Relaxed point defects in Sr4Bi6Se13 (P21/m)

Each is one defect in a periodic cell, named by the atoms that it adds and removes. Nearby atoms may have rearranged, and its site needn't be the most stable one. Unless it was free, the lattice is the bulk crystal's, which may come from another functional.

One interstitial Se atom (Bi24Se53Sr16, charge -1, atomic moments summing to 0.7 μB), relaxed in r2SCAN+rVV10:
93
Lattice="0 -8.4558 0 -17.0455 0 0.0075 0.1946 0 -18.5145" pbc="T T T"
Se -9.489 -1.033 -18.268
Se -9.509 -5.262 -18.248
Bi -5.389 -5.264 -18.095
Bi -5.388 -1.036 -18.102
Se -3.178 -7.39 -17.464
Se -3.178 -3.143 -17.465
Bi -1.209 -5.262 -17.104
Bi -1.197 -1.036 -17.045
Se -16.143 -7.369 -16.83
Se -16.147 -3.159 -16.817
Bi -13.787 -5.266 -16.397
Bi -13.885 -1.039 -16.327
Se -12.015 -7.41 -15.972
Se -12.016 -3.121 -15.973
Sr -8.569 -7.381 -15.571
Sr -8.568 -3.148 -15.573
Se -6.221 -5.267 -15.462
Se -6.211 -1.038 -15.456
Se -1.84 -5.269 -14.465
Se -1.803 -1.045 -14.375
Sr -4.194 -7.378 -14.226
Sr -4.195 -3.159 -14.229
Se -14.31 -5.269 -13.788
Sr -16.675 -7.348 -13.749
Se -10.119 -5.268 -13.658
Sr -16.677 -3.203 -13.718
Se -14.433 -1.043 -13.669
Se -10.123 -1.039 -13.65
Sr -12.233 -7.385 -12.619
Se -6.993 -7.382 -12.584
Sr -12.23 -3.152 -12.62
Se -6.995 -3.151 -12.584
Se -3.893 -5.255 -11.636
Se -16.53 -5.32 -11.451
Bi -8.504 -5.265 -11.46
Bi -8.508 -1.036 -11.454
Se -3.809 -1.034 -11.39
Se -0.402 -7.965 -10.854
Se -0.445 -2.625 -10.813
Se -13.577 -1.045 -10.457
Se -13.358 -5.26 -10.428
Se -10.146 -7.416 -9.984
Bi -5.231 -7.363 -10.042
Bi -5.233 -3.152 -10.049
Se -10.139 -3.12 -9.983
Bi -1.61 -5.246 -9.815
Bi -15.178 -7.364 -9.075
Bi -15.174 -3.175 -9.059
Bi -1.879 -1.027 -9.074
Se -6.736 -5.26 -8.53
Bi -11.631 -1.042 -8.457
Se -6.667 -1.026 -8.527
Bi -11.531 -5.268 -8.43
Se -3.391 -7.219 -7.995
Se -3.388 -3.29 -7.998
Se -16.584 -5.276 -7.692
Se -16.361 -1.04 -7.55
Se -13.004 -7.353 -7.012
Bi -8.309 -7.371 -7.049
Se -12.999 -3.182 -7.004
Bi -8.311 -3.159 -7.042
Se -9.852 -1.034 -5.962
Se -9.778 -5.261 -5.857
Sr -4.588 -1.027 -5.913
Sr -4.593 -5.257 -5.836
Se -2.369 -7.383 -4.858
Se -2.367 -3.13 -4.859
Se -6.695 -7.39 -4.849
Sr -0.143 -5.257 -4.762
Se -6.693 -3.126 -4.846
Sr -0.137 -1.028 -4.681
Sr -12.619 -5.258 -4.327
Sr -12.628 -1.03 -4.325
Se -15.014 -7.369 -4.136
Se -15.016 -3.146 -4.134
Se -10.601 -7.38 -3.08
Se -10.601 -3.14 -3.081
Sr -8.243 -5.262 -2.942
Sr -8.255 -1.035 -2.948
Se -4.738 -5.26 -2.563
Se -4.744 -1.031 -2.567
Bi -2.913 -7.379 -2.185
Bi -2.912 -3.136 -2.186
Se -0.64 -5.26 -1.709
Se -0.644 -1.033 -1.652
Bi -15.579 -7.367 -1.449
Bi -15.581 -3.159 -1.447
Se -13.597 -5.259 -1.156
Se -13.621 -1.031 -1.097
Bi -11.408 -7.387 -0.44
Bi -11.408 -3.14 -0.442
Se -7.293 -7.375 -0.292
Se -7.294 -3.154 -0.29

One interstitial Sr atom (Bi24Se52Sr17, charge +2), relaxed in r2SCAN+rVV10:
93
Lattice="0 -8.4558 0 -17.0455 0 0.0075 0.1946 0 -18.5145" pbc="T T T"
Se -9.538 -5.284 -18.182
Se -9.547 -1.055 -18.193
Bi -5.43 -5.286 -18.115
Bi -5.436 -1.057 -18.128
Se -3.225 -7.413 -17.528
Se -3.226 -3.159 -17.528
Bi -1.301 -5.281 -17.177
Bi -1.253 -1.055 -17.142
Se -16.195 -7.389 -16.927
Se -16.195 -3.178 -16.927
Bi -13.945 -1.058 -16.434
Bi -13.928 -5.285 -16.311
Se -12.132 -7.421 -15.926
Se -12.131 -3.147 -15.926
Sr -8.624 -7.399 -15.65
Sr -8.625 -3.167 -15.651
Se -6.274 -5.285 -15.478
Se -6.276 -1.057 -15.492
Se -1.952 -5.286 -14.494
Se -1.847 -1.057 -14.442
Sr -4.26 -7.414 -14.318
Sr -4.26 -3.157 -14.319
Sr -16.81 -7.301 -13.969
Sr -16.81 -3.268 -13.969
Se -10.169 -5.287 -13.661
Se -14.58 -1.057 -13.682
Se -10.168 -1.06 -13.669
Se -14.503 -5.286 -13.629
Sr -12.272 -7.397 -12.657
Sr -12.273 -3.18 -12.658
Se -7.014 -7.402 -12.6
Se -7.012 -3.172 -12.597
Se -4.011 -1.049 -11.593
Bi -8.525 -5.282 -11.52
Se -3.959 -5.284 -11.534
Bi -8.53 -1.054 -11.526
Se -0.52 -7.207 -11.017
Se -0.537 -3.337 -11.021
Sr -15.882 -1.054 -11.045
Se -13.501 -5.292 -10.371
Se -13.141 -1.063 -10.383
Bi -5.35 -7.396 -10.055
Bi -5.348 -3.164 -10.057
Se -10.069 -7.389 -9.913
Se -10.071 -3.195 -9.914
Bi -1.909 -5.281 -9.569
Bi -1.985 -1.056 -9.617
Bi -14.914 -7.262 -8.715
Bi -14.912 -3.307 -8.715
Bi -11.412 -5.289 -8.451
Se -6.673 -1.056 -8.474
Se -6.613 -5.278 -8.431
Bi -11.326 -1.062 -8.326
Se -3.318 -7.447 -8.108
Se -3.315 -3.105 -8.109
Se -16.509 -1.063 -7.812
Se -16.505 -5.286 -7.621
Bi -8.252 -7.395 -6.957
Bi -8.251 -3.181 -6.959
Se -12.846 -7.409 -6.891
Se -12.848 -3.177 -6.891
Se -9.831 -5.285 -5.91
Sr -4.57 -1.055 -5.85
Sr -4.559 -5.284 -5.828
Se -9.771 -1.058 -5.81
Se -2.355 -7.398 -4.906
Se -2.356 -3.172 -4.907
Se -6.656 -7.389 -4.786
Se -6.656 -3.18 -4.787
Sr -0.118 -1.058 -4.828
Sr -0.133 -5.286 -4.681
Sr -12.623 -5.285 -4.171
Sr -12.616 -1.055 -4.177
Se -15.001 -7.407 -4.141
Se -15.002 -3.163 -4.14
Se -10.599 -7.397 -3.016
Se -10.6 -3.173 -3.017
Sr -8.231 -5.287 -2.857
Sr -8.229 -1.06 -2.845
Se -4.742 -5.286 -2.568
Se -4.754 -1.058 -2.584
Bi -2.927 -7.409 -2.23
Bi -2.928 -3.159 -2.232
Se -0.666 -5.287 -1.685
Se -0.655 -1.058 -1.739
Bi -15.63 -7.397 -1.465
Bi -15.629 -3.175 -1.464
Se -13.66 -5.283 -1.028
Se -13.664 -1.056 -0.969
Bi -11.44 -7.388 -0.396
Bi -11.44 -3.181 -0.396
Se -7.339 -7.397 -0.31
Se -7.338 -3.175 -0.309

One interstitial Bi atom (Bi25Se52Sr16, charge +5), loosely relaxed in r2SCAN+rVV10:
93
Lattice="0 -8.4558 0 -17.0455 0 0.0075 0.1946 0 -18.5145" pbc="T T T"
Bi -5.294 -5.225 -18.371
Bi -5.294 -1.025 -18.377
Se -9.488 -5.283 -18.213
Se -9.48 -1.041 -18.21
Se -3.128 -3.154 -17.566
Se -3.18 -7.376 -17.456
Bi -1.142 -5.277 -17.112
Bi -1.137 -1 -17.108
Se -16.104 -7.376 -16.859
Se -16.115 -3.164 -16.855
Bi -13.842 -5.265 -16.269
Bi -13.865 -1.059 -16.308
Se -12.034 -7.42 -15.91
Se -12.025 -3.141 -15.893
Sr -8.75 -3.211 -15.832
Sr -8.765 -7.422 -15.654
Se -6.152 -0.98 -15.472
Se -6.255 -5.304 -15.443
Sr -3.856 -3.165 -14.477
Se -1.704 -5.287 -14.415
Se -1.706 -1.009 -14.42
Sr -4.016 -7.346 -14.216
Sr -16.59 -7.381 -13.815
Sr -16.608 -3.153 -13.817
Se -10.239 -5.311 -13.654
Se -14.406 -5.263 -13.606
Se -14.404 -1.056 -13.633
Se -9.815 -1.149 -13.482
Se -6.673 -4.18 -13.359
Bi -6.859 -1.421 -12.983
Sr -12.317 -7.414 -12.671
Sr -12.274 -3.142 -12.625
Se -6.984 -7.198 -12.431
Se -4.119 -1.155 -11.792
Se -3.782 -5.332 -11.506
Bi -8.746 -5.291 -11.444
Se -0.356 -7.362 -10.915
Se -0.382 -3.212 -10.929
Bi -8.844 -0.897 -10.666
Se -13.593 -5.259 -10.376
Se -13.626 -1.011 -10.413
Bi -5.28 -3.358 -10.094
Bi -5.201 -7.376 -10
Se -10.339 -7.211 -10.008
Se -10.297 -3.082 -9.906
Bi -1.728 -1.039 -9.632
Bi -1.702 -5.316 -9.512
Bi -15.247 -3.157 -9.086
Bi -15.2 -7.351 -9.017
Se -6.756 -1.056 -8.56
Se -6.67 -5.356 -8.538
Bi -11.842 -1.05 -8.282
Bi -11.813 -5.208 -8.201
Se -3.423 -3.135 -8.168
Se -3.207 -7.459 -8.049
Se -16.71 -1.049 -7.746
Se -16.505 -5.238 -7.632
Bi -8.358 -7.408 -6.909
Se -13.094 -7.325 -6.879
Bi -8.33 -3.18 -6.928
Se -13.145 -3.071 -6.885
Sr -4.581 -5.297 -5.952
Se -9.883 -5.273 -5.86
Se -9.881 -1.084 -5.893
Sr -4.581 -1.048 -5.909
Se -2.404 -3.17 -4.932
Se -6.681 -7.396 -4.814
Se -2.411 -7.386 -4.837
Se -6.659 -3.176 -4.816
Sr -0.144 -1.053 -4.757
Sr -0.138 -5.282 -4.724
Se -15.02 -7.402 -4.108
Sr -12.654 -5.284 -4.092
Se -15.019 -3.162 -4.097
Sr -12.64 -1.052 -4.116
Se -10.597 -7.397 -3.018
Se -10.599 -3.167 -3.016
Sr -8.27 -5.282 -2.89
Sr -8.275 -1.06 -2.907
Se -4.679 -5.273 -2.484
Se -4.678 -1.03 -2.504
Bi -2.765 -7.378 -2.155
Bi -2.767 -3.151 -2.225
Se -0.636 -5.264 -1.67
Se -0.635 -1.052 -1.689
Bi -15.555 -7.397 -1.433
Bi -15.557 -3.163 -1.42
Se -13.621 -5.277 -1
Se -13.616 -1.042 -1.011
Bi -11.424 -7.396 -0.403
Bi -11.421 -3.164 -0.408
Se -7.26 -3.142 -0.38
Se -7.249 -7.367 -0.344

One interstitial Bi atom (Bi25Se52Sr16, charge +3), loosely relaxed in r2SCAN+rVV10:
93
Lattice="0 -8.4558 0 -17.0455 0 0.0075 0.1946 0 -18.5145" pbc="T T T"
Se -9.561 -5.283 -18.255
Se -9.561 -1.058 -18.255
Bi -5.462 -5.317 -18.164
Bi -5.463 -1.028 -18.161
Se -3.197 -3.173 -17.571
Se -3.196 -7.4 -17.381
Bi -1.205 -5.284 -17.165
Bi -1.202 -1.054 -17.173
Se -16.154 -3.169 -16.911
Se -16.202 -7.399 -16.805
Bi -13.865 -5.301 -16.328
Bi -13.868 -1.045 -16.332
Se -12.054 -7.399 -15.956
Se -12.077 -3.171 -15.935
Sr -8.748 -7.397 -15.736
Sr -8.702 -3.169 -15.664
Se -6.382 -5.379 -15.524
Se -6.381 -0.967 -15.521
Sr -4.556 -3.176 -14.804
Se -1.818 -5.248 -14.391
Se -1.822 -1.091 -14.395
Sr -4.292 -7.4 -14.246
Sr -16.417 -3.17 -13.933
Sr -16.674 -7.398 -13.74
Se -10.135 -5.293 -13.659
Se -10.132 -1.05 -13.653
Se -14.393 -5.331 -13.633
Se -14.392 -1.01 -13.638
Sr -12.227 -7.401 -12.586
Sr -12.237 -3.172 -12.593
Se -6.94 -3.171 -12.553
Se -6.906 -7.395 -12.379
Bi -2.403 -3.153 -12.354
Bi -8.527 -5.246 -11.5
Bi -8.524 -1.09 -11.495
Se -3.911 -5.31 -11.436
Se -3.921 -1.005 -11.438
Se -0.178 -3.145 -10.876
Se -0.29 -7.388 -10.809
Se -13.59 -5.274 -10.372
Se -13.602 -1.082 -10.38
Se -10.176 -7.4 -9.988
Se -10.178 -3.172 -9.979
Bi -5.323 -3.169 -9.942
Bi -5.348 -7.389 -9.838
Bi -1.644 -5.365 -9.339
Bi -1.645 -0.952 -9.332
Bi -15.05 -7.405 -8.914
Bi -14.942 -3.181 -8.759
Bi -11.55 -5.331 -8.454
Bi -11.556 -1.02 -8.466
Se -6.646 -5.307 -8.435
Se -6.634 -1.025 -8.421
Se -3.251 -3.158 -8.066
Se -3.151 -7.374 -7.983
Se -16.485 -5.299 -7.554
Se -16.486 -1.06 -7.556
Se -12.933 -7.4 -6.922
Bi -8.36 -7.404 -6.938
Se -12.891 -3.165 -6.91
Bi -8.358 -3.171 -6.946
Se -9.871 -5.267 -5.899
Se -9.883 -1.08 -5.915
Sr -4.587 -5.273 -5.797
Sr -4.585 -1.073 -5.794
Se -2.398 -3.175 -4.866
Se -6.721 -7.403 -4.811
Se -2.419 -7.405 -4.796
Se -6.721 -3.171 -4.807
Sr -0.193 -5.294 -4.656
Sr -0.191 -1.055 -4.658
Sr -12.684 -5.293 -4.223
Sr -12.689 -1.048 -4.217
Se -15.067 -7.399 -4.093
Se -15.063 -3.173 -4.134
Se -10.635 -7.401 -3.08
Se -10.651 -3.172 -3.063
Sr -8.29 -5.283 -2.881
Sr -8.291 -1.066 -2.881
Se -4.798 -5.285 -2.562
Se -4.798 -1.062 -2.559
Bi -2.979 -7.4 -2.151
Bi -2.974 -3.172 -2.207
Se -0.714 -5.292 -1.608
Se -0.713 -1.055 -1.609
Bi -15.608 -3.174 -1.452
Bi -15.624 -7.4 -1.414
Se -13.677 -5.283 -1.038
Se -13.677 -1.059 -1.041
Bi -11.462 -7.399 -0.46
Se -7.372 -7.401 -0.367
Bi -11.468 -3.171 -0.442
Se -7.348 -3.173 -0.294

One interstitial Bi atom (Bi25Se52Sr16, charge +4, atomic moments summing to 0.7 μB), loosely relaxed in r2SCAN+rVV10:
93
Lattice="0 -8.4558 0 -17.0455 0 0.0075 0.1946 0 -18.5145" pbc="T T T"
Bi -5.303 -1.065 -18.405
Bi -5.326 -5.295 -18.282
Se -9.475 -5.294 -18.209
Se -9.475 -1.055 -18.205
Se -3.131 -3.178 -17.572
Se -3.172 -7.393 -17.481
Bi -1.149 -5.295 -17.118
Bi -1.14 -1.033 -17.109
Se -16.109 -7.396 -16.847
Se -16.118 -3.171 -16.843
Bi -13.835 -5.283 -16.265
Bi -13.856 -1.064 -16.304
Se -12.021 -7.423 -15.898
Se -12.025 -3.153 -15.895
Sr -8.703 -3.235 -15.823
Sr -8.692 -7.385 -15.631
Se -6.196 -5.273 -15.556
Se -6.16 -1.018 -15.514
Sr -3.926 -3.204 -14.488
Se -1.722 -5.298 -14.424
Se -1.742 -1.028 -14.426
Sr -4.076 -7.339 -14.279
Sr -16.615 -7.395 -13.81
Sr -16.627 -3.159 -13.812
Se -14.42 -5.272 -13.605
Se -10.239 -5.292 -13.635
Se -14.407 -1.059 -13.632
Se -9.824 -1.156 -13.516
Se -6.704 -4.133 -13.046
Bi -6.897 -1.429 -13.007
Sr -12.31 -7.403 -12.655
Sr -12.276 -3.143 -12.622
Se -7.072 -7.153 -12.388
Se -4.121 -1.128 -11.794
Se -3.751 -5.335 -11.528
Bi -8.763 -5.201 -11.394
Se -0.343 -7.361 -10.909
Se -0.371 -3.207 -10.919
Bi -8.826 -0.82 -10.686
Se -13.599 -5.246 -10.37
Se -13.645 -1.002 -10.405
Bi -5.258 -3.351 -10.139
Bi -5.215 -7.358 -10.049
Se -10.392 -7.245 -9.943
Se -10.32 -3.029 -9.884
Bi -1.744 -1.043 -9.63
Bi -1.701 -5.311 -9.503
Bi -15.25 -3.145 -9.057
Bi -15.209 -7.34 -9.002
Se -6.677 -5.327 -8.558
Se -6.754 -1.046 -8.587
Bi -11.84 -1.011 -8.277
Bi -11.809 -5.174 -8.2
Se -3.386 -3.134 -8.17
Se -3.228 -7.456 -8.068
Se -16.721 -1.038 -7.734
Se -16.515 -5.23 -7.616
Bi -8.325 -3.17 -6.959
Bi -8.349 -7.389 -6.934
Se -13.1 -7.298 -6.858
Se -13.149 -3.074 -6.866
Se -9.866 -5.263 -5.864
Sr -4.559 -5.292 -5.941
Se -9.869 -1.066 -5.904
Sr -4.552 -1.05 -5.926
Se -2.378 -7.396 -4.863
Se -2.374 -3.171 -4.939
Se -6.67 -7.4 -4.839
Se -6.651 -3.164 -4.847
Sr -0.121 -5.286 -4.713
Sr -0.124 -1.059 -4.743
Se -15.007 -7.407 -4.089
Sr -12.642 -5.285 -4.099
Se -15.006 -3.166 -4.08
Sr -12.623 -1.051 -4.122
Se -10.585 -7.394 -3.014
Se -10.588 -3.171 -3.016
Sr -8.237 -5.28 -2.903
Sr -8.262 -1.061 -2.923
Se -4.684 -5.286 -2.547
Se -4.677 -1.049 -2.539
Bi -2.794 -7.365 -2.185
Bi -2.798 -3.189 -2.242
Se -0.633 -5.28 -1.671
Se -0.627 -1.063 -1.685
Bi -15.561 -7.41 -1.417
Bi -15.559 -3.165 -1.407
Se -13.612 -5.288 -0.995
Se -13.605 -1.054 -1.009
Bi -11.408 -7.407 -0.394
Se -7.256 -7.411 -0.39
Bi -11.407 -3.171 -0.403
Se -7.257 -3.173 -0.401

One interstitial Bi atom (Bi25Se52Sr16, charge +2, atomic moments summing to 0.7 μB), relaxed in r2SCAN+rVV10:
93
Lattice="0 -8.4558 0 -17.0455 0 0.0075 0.1946 0 -18.5145" pbc="T T T"
Se -9.562 -5.282 -18.242
Bi -5.474 -5.322 -18.189
Se -9.564 -1.056 -18.241
Bi -5.477 -1.014 -18.192
Se -3.199 -3.175 -17.608
Se -3.214 -7.399 -17.393
Bi -1.216 -5.284 -17.167
Bi -1.211 -1.053 -17.159
Se -16.204 -7.4 -16.807
Se -16.175 -3.169 -16.846
Bi -13.884 -5.299 -16.313
Bi -13.885 -1.059 -16.314
Se -12.079 -7.402 -15.943
Se -12.086 -3.176 -15.917
Sr -8.802 -7.389 -15.718
Se -6.43 -5.403 -15.559
Sr -8.734 -3.166 -15.641
Se -6.438 -0.923 -15.562
Sr -4.658 -3.157 -14.907
Se -1.831 -5.295 -14.418
Se -1.837 -1.063 -14.417
Sr -4.325 -7.395 -14.224
Sr -16.476 -3.176 -13.818
Sr -16.672 -7.407 -13.743
Se -14.404 -5.328 -13.621
Se -10.15 -5.293 -13.633
Se -14.402 -1.025 -13.623
Se -10.15 -1.048 -13.633
Sr -12.244 -3.174 -12.562
Se -6.951 -3.173 -12.562
Sr -12.237 -7.401 -12.549
Bi -2.564 -3.19 -12.526
Se -6.929 -7.398 -12.387
Bi -8.525 -5.262 -11.476
Bi -8.526 -1.079 -11.476
Se -3.908 -5.38 -11.411
Se -3.92 -0.959 -11.426
Se -0.265 -7.383 -10.812
Se -0.09 -3.15 -10.768
Se -13.579 -5.263 -10.36
Se -13.582 -1.077 -10.362
Se -10.172 -7.4 -9.972
Se -10.175 -3.171 -9.958
Bi -5.294 -3.176 -9.97
Bi -5.301 -7.41 -9.808
Bi -1.622 -5.312 -9.393
Bi -1.624 -1.007 -9.408
Bi -15.054 -7.397 -8.894
Bi -15.006 -3.165 -8.801
Bi -11.561 -5.299 -8.418
Se -6.637 -5.278 -8.426
Se -6.629 -1.063 -8.416
Bi -11.559 -1.045 -8.42
Se -3.242 -3.157 -8.072
Se -3.136 -7.383 -7.979
Se -16.494 -1.037 -7.551
Se -16.486 -5.303 -7.546
Bi -8.334 -7.405 -6.952
Bi -8.332 -3.179 -6.953
Se -12.926 -7.398 -6.897
Se -12.845 -3.167 -6.85
Se -9.836 -5.285 -5.885
Se -9.84 -1.062 -5.894
Sr -4.56 -5.277 -5.835
Sr -4.558 -1.064 -5.83
Se -2.375 -3.172 -4.88
Se -6.688 -7.399 -4.82
Se -2.395 -7.401 -4.794
Se -6.691 -3.171 -4.811
Sr -0.173 -5.293 -4.659
Sr -0.17 -1.051 -4.662
Sr -12.662 -5.28 -4.251
Sr -12.662 -1.058 -4.253
Se -15.045 -7.397 -4.086
Se -15.052 -3.17 -4.107
Se -10.633 -7.399 -3.069
Se -10.637 -3.171 -3.047
Sr -8.278 -5.283 -2.913
Sr -8.28 -1.061 -2.915
Se -4.779 -5.283 -2.577
Se -4.781 -1.059 -2.576
Bi -2.963 -7.398 -2.152
Bi -2.956 -3.168 -2.224
Se -0.701 -5.29 -1.615
Se -0.698 -1.054 -1.618
Bi -15.613 -7.4 -1.416
Bi -15.605 -3.172 -1.431
Se -13.668 -5.281 -1.033
Se -13.668 -1.058 -1.035
Bi -11.465 -7.397 -0.454
Se -7.384 -7.398 -0.413
Bi -11.467 -3.17 -0.435
Se -7.353 -3.171 -0.32

Se in place of one Sr atom (Bi24Se53Sr15, charge +2), loosely relaxed in r2SCAN+rVV10:
92
Lattice="0 -8.4558 0 -17.0455 0 0.0075 0.1946 0 -18.5145" pbc="T T T"
Se -9.555 -5.281 -18.089
Bi -5.451 -5.293 -18.11
Se -9.559 -1.069 -18.087
Bi -5.449 -1.059 -18.112
Se -3.236 -7.404 -17.498
Se -3.242 -3.174 -17.361
Bi -1.303 -5.278 -17.106
Bi -1.3 -1.069 -17.106
Se -16.214 -3.172 -16.865
Se -16.253 -7.4 -16.703
Bi -13.99 -5.312 -16.324
Bi -13.996 -1.041 -16.318
Se -12.16 -7.403 -15.861
Se -12.324 -3.176 -15.59
Sr -8.604 -7.397 -15.549
Se -6.247 -5.284 -15.459
Sr -8.6 -3.17 -15.538
Se -6.247 -1.061 -15.462
Se -1.725 -5.431 -14.401
Se -1.723 -0.917 -14.401
Sr -4.236 -7.402 -14.257
Sr -4.271 -3.174 -14.224
Se -16.636 -7.401 -14.011
Sr -16.794 -3.174 -13.863
Se -14.881 -5.608 -13.639
Se -10.158 -5.305 -13.585
Se -10.158 -1.04 -13.587
Se -14.881 -0.739 -13.631
Sr -12.282 -7.401 -12.552
Se -7.004 -7.397 -12.551
Se -7.019 -3.17 -12.517
Sr -12.023 -3.172 -12.356
Se -3.905 -5.261 -11.651
Se -3.904 -1.065 -11.65
Bi -8.506 -5.313 -11.413
Bi -8.506 -1.022 -11.412
Se -0.198 -7.386 -11.304
Se -0.201 -3.16 -10.954
Se -13.541 -5.233 -10.502
Se -13.541 -1.109 -10.498
Bi -5.184 -7.393 -10.061
Bi -5.193 -3.164 -10.104
Se -10.189 -7.402 -9.94
Se -10.097 -3.171 -9.866
Bi -1.668 -5.276 -9.771
Bi -1.667 -1.047 -9.774
Bi -15.105 -7.397 -9.093
Bi -15.118 -3.171 -8.95
Se -6.573 -5.28 -8.508
Se -6.574 -1.048 -8.512
Bi -11.618 -5.283 -8.42
Bi -11.617 -1.065 -8.417
Se -3.128 -7.387 -8.187
Se -3.047 -3.156 -8.249
Se -16.55 -5.339 -7.748
Se -16.55 -1.006 -7.75
Se -13.069 -7.397 -7.008
Bi -8.275 -7.401 -7.05
Bi -8.271 -3.174 -7.03
Se -12.985 -3.172 -6.925
Se -9.836 -5.284 -5.957
Se -9.836 -1.054 -5.957
Sr -4.53 -5.302 -5.929
Sr -4.531 -1.048 -5.93
Se -6.664 -7.402 -4.874
Se -2.355 -7.407 -4.899
Se -6.657 -3.173 -4.86
Se -2.369 -3.179 -4.902
Sr -0.113 -5.295 -4.775
Sr -0.113 -1.065 -4.777
Sr -12.596 -5.277 -4.226
Sr -12.596 -1.074 -4.227
Se -14.979 -7.407 -4.057
Se -14.992 -3.177 -4.085
Se -10.608 -7.405 -2.985
Sr -8.216 -5.294 -2.924
Se -10.625 -3.176 -2.918
Sr -8.216 -1.061 -2.922
Se -4.764 -5.293 -2.594
Se -4.764 -1.062 -2.596
Bi -2.945 -7.404 -2.234
Bi -2.951 -3.177 -2.246
Se -0.666 -5.295 -1.7
Se -0.664 -1.063 -1.702
Bi -15.63 -7.407 -1.426
Bi -15.656 -3.179 -1.418
Se -13.681 -5.299 -0.913
Se -13.684 -1.055 -0.905
Bi -11.436 -7.403 -0.343
Se -7.357 -7.404 -0.3
Bi -11.442 -3.175 -0.309
Se -7.35 -3.177 -0.301

Se in place of one Sr atom (Bi24Se53Sr15, charge -2), loosely relaxed in r2SCAN+rVV10:
92
Lattice="0 -8.4558 0 -17.0455 0 0.0075 0.1946 0 -18.5145" pbc="T T T"
Se -9.57 -1.034 -18.259
Se -9.574 -5.279 -18.244
Bi -5.401 -1.043 -18.159
Bi -5.42 -5.275 -18.139
Se -3.29 -7.381 -17.456
Se -3.284 -3.138 -17.428
Bi -1.291 -5.259 -17.059
Bi -1.297 -1.028 -17.052
Se -16.317 -3.156 -16.852
Se -16.299 -7.343 -16.829
Bi -13.994 -5.245 -16.25
Bi -14.036 -1.027 -16.3
Se -12.199 -7.401 -16.094
Se -12.194 -3.095 -16.011
Sr -8.486 -3.108 -15.933
Sr -8.545 -7.403 -15.788
Se -6.278 -5.264 -15.482
Se -6.242 -1.034 -15.506
Se -1.893 -5.26 -14.388
Se -1.888 -1.005 -14.38
Sr -4.246 -7.371 -14.23
Sr -4.277 -3.137 -14.184
Sr -16.696 -7.345 -13.755
Sr -16.77 -3.128 -13.784
Se -10.195 -4.402 -13.749
Se -14.564 -1.021 -13.665
Se -14.542 -5.22 -13.635
Se -10.147 -1.355 -13.646
Se -10.441 -7.047 -13.435
Se -6.922 -7.533 -12.518
Se -6.938 -3.303 -12.395
Sr -12.566 -3.076 -12.441
Bi -8.834 -5.635 -11.671
Se -3.864 -5.322 -11.576
Se -3.862 -1.093 -11.555
Bi -8.509 -1.249 -11.474
Se -0.281 -7.431 -10.843
Se -0.221 -3.207 -10.822
Se -13.673 -5.26 -10.316
Se -13.705 -1.125 -10.289
Bi -5.22 -7.424 -10.067
Bi -5.219 -3.224 -10.063
Se -10.198 -3.204 -9.848
Se -10.052 -7.475 -9.585
Bi -1.692 -5.309 -9.533
Bi -1.696 -1.106 -9.529
Bi -15.152 -7.417 -8.879
Bi -15.086 -3.209 -8.826
Se -6.595 -5.322 -8.479
Se -6.595 -1.098 -8.507
Bi -11.642 -5.364 -8.391
Bi -11.634 -1.14 -8.397
Se -3.218 -7.436 -8.079
Se -3.175 -3.206 -8.047
Se -16.636 -5.363 -7.564
Se -16.615 -1.032 -7.567
Bi -8.292 -7.434 -7.082
Bi -8.302 -3.214 -7.089
Se -13.004 -7.414 -6.85
Se -12.957 -3.218 -6.797
Se -9.804 -1.093 -5.954
Se -9.799 -5.318 -5.948
Sr -4.576 -5.309 -5.925
Sr -4.569 -1.071 -5.928
Se -6.674 -3.188 -4.877
Se -6.65 -7.423 -4.82
Se -2.401 -7.401 -4.847
Se -2.404 -3.174 -4.828
Sr -0.184 -5.287 -4.676
Sr -0.182 -1.056 -4.681
Sr -12.637 -5.298 -4.289
Sr -12.632 -1.064 -4.3
Se -15.063 -7.398 -4.088
Se -15.069 -3.171 -4.096
Se -10.625 -7.41 -3.102
Se -10.627 -3.181 -3.066
Sr -8.267 -5.314 -3.007
Sr -8.271 -1.064 -3.017
Se -4.758 -5.274 -2.57
Se -4.758 -1.061 -2.593
Bi -2.948 -7.394 -2.188
Bi -2.941 -3.163 -2.167
Se -0.684 -5.29 -1.642
Se -0.683 -1.043 -1.641
Bi -15.626 -7.394 -1.42
Bi -15.633 -3.165 -1.427
Se -13.658 -5.27 -1.097
Se -13.655 -1.056 -1.109
Bi -11.518 -7.382 -0.421
Se -7.325 -7.382 -0.363
Bi -11.495 -3.163 -0.429
Se -7.312 -3.159 -0.404
